Relaxed structures from a DFT study of the aqueous equilibrium [TiCl(OH)3(H2O)2] ⇌ [TiCl(OH)4(H2O)]⁻ + H⁺

They can include metastable forms and fragments. Learned potentials proposed many of the starting structures.

A dissolved species (1 Cl, 5 H, 4 O and 1 Ti atoms, singlet), relaxed in B3LYP-D4 in a continuum of water:
11
pbc="F F F"
Ti -0.35 -0.304 0.062
Cl -1.972 1.146 -0.741
O 0.565 0.251 1.545
O -1.492 -1.48 0.827
O 0.43 -1.44 -1.124
O 1.125 1.162 -0.848
H 0.261 -0.034 2.422
H -2.134 -1.319 1.538
H 1.34 -1.35 -1.45
H 1.17 2.037 -0.43
H 1.055 1.331 -1.802

A dissolved species (1 Cl, 7 H, 5 O and 1 Ti atoms, singlet), relaxed in B3LYP-D4 in a continuum of water:
14
pbc="F F F"
Ti -0.546 0.243 0.384
Cl -1.096 1.572 -1.599
O -2.214 -0.477 0.583
O 1.506 0.879 -0.278
O 0.414 -0.919 1.442
O -0.204 -1.321 -1.241
O -0.685 1.671 1.514
H -0.161 -0.978 -2.149
H -0.149 1.751 2.319
H 1.508 1.376 -1.113
H 0.596 -1.857 -1.121
H 1.372 -0.877 1.586
H -2.51 -1.238 0.058
H 2.168 0.175 -0.386

A dissolved species (1 Cl, 3 H, 3 O and 1 Ti atoms, singlet), relaxed in B3LYP-D4 in a continuum of water:
8
pbc="F F F"
Ti 0.125 0.049 0.25
Cl 1.13 0.433 2.257
O -1.179 1.263 0.04
O -0.548 -1.614 0.28
O 1.371 0.219 -1.03
H -2.137 1.102 0.074
H -0.209 -2.394 -0.193
H 1.445 0.942 -1.677

A dissolved species (1 Cl, 7 H, 5 O and 1 Ti atoms, singlet), relaxed in B3LYP-D4 in a continuum of water:
14
pbc="F F F"
Ti -0.466 0.317 0.433
Cl -1.001 1.763 -1.467
O -2.193 -0.172 0.784
O 1.587 0.67 -0.421
O 0.412 -0.991 1.384
O -0.501 -1.241 -1.235
O -0.293 1.723 1.586
H 0.194 -1.916 -1.171
H 0.276 1.679 2.371
H 1.57 1.176 -1.251
H -0.454 -0.895 -2.141
H 1.375 -1.098 1.438
H -2.624 -0.892 0.295
H 2.119 -0.122 -0.605

A dissolved species (1 Cl, 7 H, 5 O and 1 Ti atoms, singlet), relaxed in B3LYP-D4 in a continuum of water:
14
pbc="F F F"
Ti 0.62 0.797 -0.267
Cl 1.468 0.359 -2.448
O -0.894 -1.091 -0.854
O 1.598 -1.027 0.435
O 1.743 1.822 0.369
O -0.771 1.97 -0.718
O -0.479 0.407 1.611
H -1.779 -1.032 -0.461
H -1.044 -1.186 -1.807
H 2 -1.015 1.319
H 1.05 -1.828 0.389
H -1.571 1.568 -1.091
H -0.563 -0.517 1.898
H -1.378 0.773 1.626

A dissolved species (1 Cl, 7 H, 5 O and 1 Ti atoms, singlet), relaxed in B3LYP-D4 in a continuum of water:
14
pbc="F F F"
Ti 0.621 0.071 -0.581
Cl -0.823 -1.641 -1.57
O -0.639 1.587 -1.39
O -1.387 0.109 0.942
O 1.788 0.194 -1.733
O 1.311 1.179 0.77
O 1.337 -1.609 0.573
H -0.732 1.644 -2.356
H -1.535 1.643 -1.018
H -1.228 0.138 1.898
H -1.923 -0.688 0.797
H 0.837 1.245 1.613
H 1.552 -1.439 1.505
H 0.82 -2.432 0.55

A dissolved species with 12 outer waters (1 Cl, 31 H, 17 O and 1 Ti atoms, singlet), relaxed in B3LYP-D4 in a continuum of water:
50
pbc="F F F"
Ti -0.845 0.118 1.319
Cl -1.854 2.253 0.172
O -2.405 -0.747 1.496
O 1.157 1.425 0.65
O 0.385 -1.234 1.67
O -0.678 -0.455 -0.734
O -0.788 1.029 2.863
H 0.048 -1.033 -1.076
H -0.344 1.834 3.248
H 0.845 2.138 0.071
H -1.062 0.039 -1.503
H 1.31 -1.026 1.958
H -2.826 -1.336 0.795
H 1.791 0.883 0.112
O 2.735 2.043 2.798
H 2.203 1.942 1.97
H 3.497 2.589 2.551
O 0.512 -3.606 0.502
H 1.064 -4.199 1.034
H 0.441 -2.749 1.016
O -0.551 4.719 1.749
H -0.942 3.992 1.218
H 0.131 5.102 1.177
O 1.315 -2.096 -1.576
H 1.281 -2.491 -2.46
H 1.136 -2.822 -0.927
O 3.044 -0.745 2.23
H 3.194 -0.618 1.268
H 3.057 0.167 2.586
O -1.892 -4.494 -0.462
H -1.014 -4.206 -0.11
H -1.717 -4.771 -1.374
O -1.775 0.985 -2.731
H -1.029 1.253 -3.324
H -1.914 1.722 -2.107
O 2.959 -0.212 -0.526
H 2.473 -0.921 -1.014
H 3.662 0.097 -1.116
O 0.433 3.208 3.852
H 0.153 3.829 3.139
H 1.341 2.928 3.598
O -3.553 -2.299 -0.309
H -2.965 -3.086 -0.418
H -3.574 -1.858 -1.191
O 0.374 1.554 -4.316
H 0.287 2.323 -4.901
H 1.15 1.752 -3.768
O -3.703 -1.008 -2.762
H -3.017 -0.306 -2.833
H -3.53 -1.604 -3.505

A dissolved species with 12 outer waters (1 Cl, 31 H, 17 O and 1 Ti atoms, singlet), relaxed in B3LYP-D4 in a continuum of water:
50
pbc="F F F"
Ti -1.3 0.446 0.977
Cl -2.254 1.989 -0.625
O -2.947 0.406 1.872
O 0.437 0.401 -0.398
O -0.599 -1.053 1.83
O -2.009 -1.063 -0.517
O -0.427 1.703 1.944
H -1.481 -1.9 -0.478
H 0.52 1.656 2.26
H 0.31 0.665 -1.348
H -2.019 -0.797 -1.477
H -0.677 -1.948 1.446
H -3.637 1.039 1.621
H 0.941 -0.459 -0.402
O -1.971 -0.408 -3.129
H -1.212 0.222 -3.162
H -1.695 -1.164 -3.669
O 0.202 1.269 -2.942
H 0.987 1.099 -3.483
H 0.164 2.256 -2.813
O 0.087 3.92 -2.421
H 0.839 4.421 -2.772
H 0.188 3.964 -1.437
O -4.428 -2.426 0.177
H -4.369 -2.334 1.153
H -3.65 -1.921 -0.137
O 4.159 -1.93 -1.776
H 3.947 -2.162 -2.694
H 4.589 -1.063 -1.838
O 2.609 2.112 0.09
H 1.91 1.463 -0.157
H 3.32 2.006 -0.559
O -4.017 -1.85 2.92
H -3.592 -1.011 2.605
H -3.285 -2.386 3.261
O 0.542 3.98 0.307
H 1.397 3.503 0.242
H -0.028 3.334 0.77
O 1.9 -1.848 -0.211
H 2.721 -1.88 -0.758
H 2.177 -1.731 0.725
O 2.015 -1.206 2.495
H 1.03 -1.166 2.372
H 2.169 -1.839 3.212
O -0.437 -3.19 -0.016
H -0.512 -4.119 -0.278
H 0.489 -2.901 -0.201
O 2.146 1.546 2.757
H 2.22 0.564 2.777
H 2.53 1.793 1.888

A dissolved species (1 Cl, 2 H, 3 O and 1 Ti atoms, charge -1, singlet), relaxed in B3LYP-D4 in a continuum of water:
7
pbc="F F F"
Ti -0.261 -0.041 0.06
Cl -2.153 0.986 0.973
O -0.647 -1.599 -0.375
O 0.296 0.941 -1.425
O 1.091 -0.029 1.344
H 0.248 0.584 -2.325
H 1.427 -0.842 1.748

A dissolved species (1 Cl, 4 H, 4 O and 1 Ti atoms, charge -1, singlet), relaxed in B3LYP-D4 in a continuum of water:
10
pbc="F F F"
Ti 0.194 -0.112 0.104
Cl -2.295 0.525 -0.449
O 0.309 1.667 0.649
O 1.937 -0.556 0.489
O 0.288 -0.469 -1.722
O -0.568 -1.356 1.243
H -0.511 2.175 0.545
H 2.713 -0.152 0.071
H -0.533 -0.304 -2.213
H -1.535 -1.419 1.283

A dissolved species (1 Cl, 6 H, 5 O and 1 Ti atoms, charge -1, singlet), relaxed in B3LYP-D4 in a continuum of water:
13
pbc="F F F"
Ti 0.156 -0.619 0.67
Cl -2.197 0.195 1.198
O -0.45 -2.338 0.112
O 1.761 -0.465 -0.362
O -0.757 0.085 -1.583
O 0.398 1.64 0.832
O 0.696 -0.964 2.207
H -0.464 2.088 0.868
H -1.6 0.511 -1.352
H -0.781 -2.362 -0.799
H 2.589 -0.592 0.123
H 0.877 2.036 0.086
H -0.229 0.785 -1.999

A dissolved species (1 Cl, 6 H, 5 O and 1 Ti atoms, charge -1, singlet), relaxed in B3LYP-D4 in a continuum of water:
13
pbc="F F F"
Ti 0.016 -0.134 0.558
Cl -2.024 -0.712 -1.239
O 0.245 -1.974 0.346
O -0.483 1.593 0.022
O -0.997 -0.219 2.115
O 1.005 -0.17 -1.741
O 1.716 0.259 1.175
H -1.151 1.704 -0.67
H 0.157 -0.381 -2.177
H 1.198 0.741 -2.015
H -1.353 0.615 2.461
H -0.262 -2.48 -0.307
H 1.932 1.157 1.471

A dissolved species (1 Cl, 2 H, 3 O and 1 Ti atoms, charge -1, singlet), relaxed in B3LYP-D4 in a continuum of water:
7
pbc="F F F"
Ti -0.395 0.048 0.339
Cl -0.231 2.365 0.543
O 1.193 -0.736 0.942
O -1.634 -0.522 1.293
O -0.804 -0.384 -1.434
H 1.997 -0.568 0.423
H -0.126 -0.204 -2.106

A dissolved species with 12 outer waters (1 Cl, 28 H, 16 O and 1 Ti atoms, charge -1, singlet), relaxed in B3LYP-D4 in a continuum of water:
46
pbc="F F F"
Ti -0.532 -0.686 1.222
Cl -3.085 -0.4 1.955
O -0.441 1.183 1.31
O 1.236 -0.966 0.853
O -1.206 -1.431 -0.29
O -0.498 -1.663 2.836
H -1.157 1.74 1.697
H 1.946 -0.704 1.505
H -2.122 -1.4 -0.68
H -1.369 -1.737 3.259
O 2.55 2.573 -0.89
H 2.453 2.605 0.095
H 3.187 3.265 -1.124
O -1.03 0.68 -3.257
H -0.752 1.292 -2.527
H -1.275 1.26 -3.993
O 2.702 -0.175 -1.372
H 2.726 0.801 -1.261
H 2.148 -0.489 -0.621
O -3.544 -1.463 -1.604
H -4.23 -1.966 -1.14
H -3.249 -2.049 -2.347
O -2.428 -2.982 -3.591
H -2.746 -3.895 -3.651
H -1.533 -3.044 -3.162
O 1.446 -1.056 4.641
H 0.703 -1.283 4.024
H 1.08 -0.386 5.239
O 1.962 2.331 1.764
H 1.05 1.952 1.639
H 1.847 3.121 2.313
O -0.228 2.315 -1.239
H -0.35 1.89 -0.359
H 0.736 2.494 -1.275
O -2.553 2.629 2.359
H -2.983 1.745 2.395
H -2.411 2.874 3.286
O 3.065 -0.07 2.634
H 2.782 0.856 2.46
H 2.56 -0.348 3.436
O 1.24 -0.878 -3.586
H 1.796 -0.583 -2.823
H 0.447 -0.292 -3.55
O -0.038 -2.946 -2.284
H 0.473 -2.27 -2.794
H -0.375 -2.443 -1.506

A dissolved species with 12 outer waters (1 Cl, 28 H, 16 O and 1 Ti atoms, charge -1, singlet), relaxed in B3LYP-D4 in a continuum of water:
46
pbc="F F F"
Ti -0.008 -0.181 -1.258
Cl -2.173 0.892 -2.377
O 0.252 1.474 -0.471
O 1.561 -0.927 -0.644
O 0.462 -0.422 -3.08
O -1.152 -1.361 -0.479
H -0.437 2.175 -0.422
H 2.441 -0.55 -0.909
H -0.217 -0.102 -3.695
H -2.015 -1.123 -0.038
O 2.757 2.474 -0.191
H 1.821 2.157 -0.287
H 2.795 3.303 -0.692
O 3.889 0.289 -1.386
H 3.648 0.331 -2.345
H 3.583 1.148 -1.001
O -2.48 1.677 1.928
H -2.871 0.872 1.516
H -2.28 2.275 1.18
O -2.199 -2.043 3.144
H -1.673 -1.236 3.36
H -1.566 -2.574 2.607
O -0.26 -3.161 1.448
H 0.463 -2.615 1.819
H -0.565 -2.616 0.685
O 6.536 -0.275 -0.922
H 5.595 -0.038 -1.108
H 7.052 0.449 -1.306
O -1.897 3.219 -0.371
H -2.227 2.704 -1.141
H -1.875 4.147 -0.651
O 2.919 0.295 -3.946
H 2.008 0 -3.678
H 3.268 -0.424 -4.494
O -0.616 0.244 3.414
H -1.147 0.823 2.819
H 0.137 -0.091 2.881
O -3.321 -0.781 0.973
H -3.069 -1.303 1.775
H -4.229 -1.062 0.713
O 1.503 -1.029 2.08
H 1.601 -0.942 1.098
H 2.4 -0.979 2.442
O -5.86 -1.494 0.145
H -6 -2.454 0.125
H -6.553 -1.161 0.738

A dissolved species with 12 outer waters (1 Cl, 26 H, 15 O and 1 Ti atoms, charge -1, singlet), relaxed in B3LYP-D4 in a continuum of water:
43
pbc="F F F"
Ti -0.268 0.422 -1.504
Cl -2.004 1.966 -1.251
O -0.893 -1.102 -1.162
O 0.405 0.452 -3.214
O 1.049 0.859 -0.265
H 0.314 -0.34 -3.805
H 1.026 0.408 0.618
O 0.921 3.315 1.197
H 0.888 2.542 0.594
H 0.089 3.261 1.721
O -1.741 -2.931 -2.921
H -1.472 -2.229 -2.268
H -2.606 -2.646 -3.253
O 3.495 1.915 -0.836
H 2.617 1.533 -0.583
H 3.491 2.808 -0.461
O 0.706 -0.084 2.276
H -0.213 0.26 2.251
H 1.247 0.597 2.744
O -1.299 3.046 2.884
H -0.935 3.031 3.782
H -1.581 2.124 2.714
O 0.053 -1.802 -4.737
H 0.859 -2.339 -4.771
H -0.565 -2.306 -4.155
O 2.796 1.862 -3.579
H 3.112 1.935 -2.653
H 1.95 1.369 -3.497
O -2.054 0.54 1.837
H -2.122 0.94 0.951
H -2.148 -0.43 1.674
O 0.275 -2.752 2.631
H 0.533 -1.798 2.625
H 0.064 -2.951 3.556
O 2.307 1.967 3.174
H 1.898 2.561 2.495
H 2.111 2.385 4.026
O -1.973 -2.138 1.086
H -1.544 -1.781 0.265
H -1.221 -2.443 1.644
O -2.692 -4.37 -0.542
H -2.377 -4.005 -1.392
H -2.499 -3.653 0.1

A dissolved species with 12 outer waters (1 Cl, 26 H, 15 O and 1 Ti atoms, charge -1, singlet), relaxed in B3LYP-D4 in a continuum of water:
43
pbc="F F F"
Ti 1.325 1.024 0.499
Cl 0.4 2.977 1.33
O 0.057 -0.099 0.305
O 2.125 1.353 -1.124
O 2.568 0.392 1.701
H 1.632 1.14 -1.962
H 2.286 -0.1 2.52
O 0.766 0.591 -3.37
H 1.197 -0.29 -3.432
H -0.104 0.413 -2.945
O 1.805 -0.939 3.931
H 1.67 -1.873 3.712
H 0.902 -0.591 4.149
O -1.521 0.167 -1.852
H -0.974 0.016 -1.035
H -2.019 -0.653 -1.99
O -3.416 2.061 1.559
H -2.932 1.223 1.763
H -4.345 1.868 1.755
O -1.944 -0.208 2.06
H -1.203 -0.222 1.391
H -2.409 -1.051 1.957
O -3.043 2.393 -1.173
H -3.181 2.293 -0.202
H -2.52 1.6 -1.433
O 1.03 -2.544 -0.654
H 1.333 -2.351 -1.567
H 0.635 -1.7 -0.335
O -5.486 2.248 -2.406
H -4.606 2.272 -1.951
H -5.823 1.356 -2.238
O 3.516 -2.036 0.552
H 3.284 -1.202 1.014
H 2.652 -2.328 0.175
O -0.634 0.16 4.436
H -1.135 -0.263 5.149
H -1.164 0.001 3.615
O 4.117 -0.555 -1.735
H 3.529 0.201 -1.512
H 4.052 -1.129 -0.935
O 2.152 -1.804 -3.143
H 2.966 -1.411 -2.732
H 2.46 -2.399 -3.843

A dissolved species with 12 outer waters (1 Cl, 30 H, 17 O and 1 Ti atoms, charge -1, singlet), relaxed in B3LYP-D4 in a continuum of water:
49
pbc="F F F"
Ti -0.962 -0.209 0.253
Cl -3.304 0.638 0.64
O -1.64 -1.821 -0.512
O 0.779 -0.288 -0.596
O -1.36 0.926 -2.005
O -0.427 1.904 0.685
O -0.633 -0.718 1.811
H -0.83 2.316 1.504
H -2.048 1.631 -2.006
H -1.778 -1.811 -1.482
H 1.54 -0.469 -0.005
H -0.571 2.524 -0.047
H -0.519 1.362 -2.256
O -1.5 -1.488 -3.377
H -1.513 -0.563 -3.046
H -0.564 -1.76 -3.254
O 2.931 -0.868 1.154
H 3.722 -1.225 0.725
H 2.422 -1.647 1.505
O 0.449 0.781 3.831
H 1.212 1.151 3.343
H 0.043 0.172 3.165
O -3.316 -3.419 0.887
H -2.708 -2.837 0.362
H -2.882 -4.284 0.89
O 0.243 -3.824 -0.405
H 0.788 -3.502 -1.149
H -0.491 -3.16 -0.39
O 1.202 -2.773 1.999
H 0.51 -2.073 2.053
H 0.963 -3.244 1.165
O 1.329 1.694 -2.246
H 1.747 1.339 -3.045
H 1.233 0.913 -1.626
O 2.221 1.759 1.735
H 1.339 1.802 1.309
H 2.54 0.85 1.54
O 1.122 -2.113 -2.541
H 1.036 -1.408 -1.84
H 1.923 -1.891 -3.038
O -3.413 2.746 -1.676
H -3.541 2.252 -0.837
H -3.109 3.626 -1.404
O 3.155 3.105 -0.615
H 2.541 2.663 -1.242
H 2.939 2.689 0.247
O -1.262 2.783 3.056
H -0.895 3.649 3.291
H -0.665 2.122 3.492

A dissolved species with 12 outer waters (1 Cl, 30 H, 17 O and 1 Ti atoms, charge -1, singlet), relaxed in B3LYP-D4 in a continuum of water:
49
pbc="F F F"
Ti -0.584 -0.526 -1.144
Cl -3.118 -0.361 -0.78
O -0.744 -2.313 -1.8
O 1.098 -0.127 -1.929
O -1.357 0.105 -3.485
O -0.711 1.637 -0.914
O -0.189 -0.87 0.463
H -1.378 2.015 -0.28
H -2.079 0.77 -3.459
H -0.917 -2.41 -2.749
H 1.886 -0.624 -1.624
H 0.166 1.945 -0.556
H -0.594 0.558 -3.904
O 0.031 2.816 2.571
H -0.13 1.865 2.81
H 0.228 3.277 3.4
O 0.358 -3.17 1.821
H 0.068 -2.359 1.336
H 0.923 -2.805 2.529
O 1.597 2.399 0.321
H 2.008 1.536 0.551
H 1.143 2.664 1.153
O -3.489 1.863 -3.002
H -4.281 1.724 -3.543
H -3.615 1.283 -2.221
O 2.381 -0.203 1.162
H 1.454 -0.435 0.907
H 2.91 -0.713 0.513
O 1.355 -3.756 -0.757
H 0.599 -3.291 -1.197
H 1.129 -3.698 0.198
O 3.202 -1.781 -0.964
H 2.608 -2.578 -0.912
H 3.984 -2.053 -1.466
O -0.537 0.183 2.925
H -0.442 -0.169 2.002
H 0.143 -0.313 3.425
O 1.111 1.232 -4.194
H 1.585 0.737 -4.879
H 1.252 0.717 -3.349
O -2.262 2.834 0.977
H -2.737 2.116 1.452
H -1.494 3.017 1.562
O -3.283 0.547 2.294
H -2.411 0.325 2.683
H -3.276 0.104 1.421
O 1.772 -1.379 3.579
H 2.454 -1.383 4.267
H 2.185 -0.953 2.789

A dissolved species with 12 outer waters (1 Cl, 30 H, 17 O and 1 Ti atoms, charge -1, singlet), relaxed in B3LYP-D4 in a continuum of water:
49
pbc="F F F"
Ti -0.126 -0.778 -0.502
Cl -0.261 -1.298 2.132
O -1.378 -2.021 -0.965
O 1.359 -1.814 -0.506
O -1.381 0.655 -0.026
O 0.232 0.122 -2.108
O 1.513 0.866 0.584
H -2.325 -1.751 -1.143
H 2.239 -1.888 -0.056
H -1.944 0.56 0.763
H -0.478 0.667 -2.487
H 1.438 0.569 1.507
H 1.066 1.745 0.566
O -0.26 2.963 0.499
H -0.307 3.601 -0.229
H -0.763 2.148 0.194
O -2.775 1.236 -2.23
H -3.258 2.072 -2.152
H -2.295 1.121 -1.364
O 4.148 0.708 -0.062
H 3.2 0.876 0.173
H 4.666 1.323 0.48
O -0.825 -4.674 -1.324
H -1.045 -3.718 -1.199
H -1.68 -5.101 -1.477
O 3.787 -1.954 0.712
H 4.066 -1.036 0.502
H 3.486 -1.923 1.65
O -1.872 3.18 2.724
H -1.332 3.385 3.502
H -1.249 3.217 1.959
O 2.658 -1.933 3.244
H 2.922 -1.182 3.798
H 1.739 -1.726 2.966
O -4.756 -0.554 1.096
H -5.521 0.04 1.11
H -4.06 -0.092 1.622
O -3.903 -1.204 -1.447
H -3.663 -0.336 -1.844
H -4.236 -0.97 -0.547
O 4.533 0.845 -2.777
H 4.537 1.78 -3.031
H 4.408 0.849 -1.796
O 2.279 -0.443 -3.86
H 1.545 -0.242 -3.234
H 3.061 0.016 -3.481
O -2.768 0.577 2.628
H -2.445 1.508 2.712
H -1.977 0.009 2.727

A dissolved species with 12 outer waters (1 Cl, 30 H, 17 O and 1 Ti atoms, charge -1, singlet), relaxed in B3LYP-D4 in a continuum of water:
49
pbc="F F F"
Ti -0.478 -0.744 0.644
Cl -0.419 -0.757 3.463
O -1.892 -1.874 0.577
O 0.893 -1.975 0.84
O -1.416 0.884 1.109
O -0.263 -0.292 -1.142
O 1.464 0.762 1.133
H -2.83 -1.553 0.667
H 1.593 -1.942 1.529
H -1.514 1.034 2.062
H -0.94 0.288 -1.594
H 1.613 0.741 2.091
H 1.135 1.677 0.932
O 0.003 -2.289 -3.018
H -0.119 -1.562 -2.358
H 0.434 -1.864 -3.774
O -4.399 -0.909 0.995
H -4.305 -0.036 0.555
H -4.205 -0.733 1.945
O 0.142 3.037 0.47
H 0.201 3.134 -0.508
H -0.573 2.373 0.618
O 0.305 3.071 -2.307
H 0.977 2.353 -2.446
H 0.583 3.818 -2.859
O 1.854 0.85 -2.481
H 1.147 0.359 -1.999
H 2.617 0.809 -1.865
O -3.627 -0.576 3.647
H -2.646 -0.627 3.631
H -3.82 0.295 4.024
O 1.79 -3.507 -1.239
H 1.22 -3.174 -1.968
H 1.453 -3.01 -0.454
O -3.616 1.516 -0.224
H -2.797 1.351 0.326
H -3.986 2.352 0.098
O 4.245 -2.18 -1.378
H 4.051 -1.293 -1.009
H 3.382 -2.655 -1.358
O 3.683 0.412 -0.413
H 4.391 1.003 -0.115
H 2.943 0.528 0.234
O -1.93 1.387 -2.433
H -1.285 2.127 -2.431
H -2.588 1.591 -1.731
O 2.574 -1.776 3.062
H 3.187 -1.028 2.985
H 1.768 -1.396 3.468
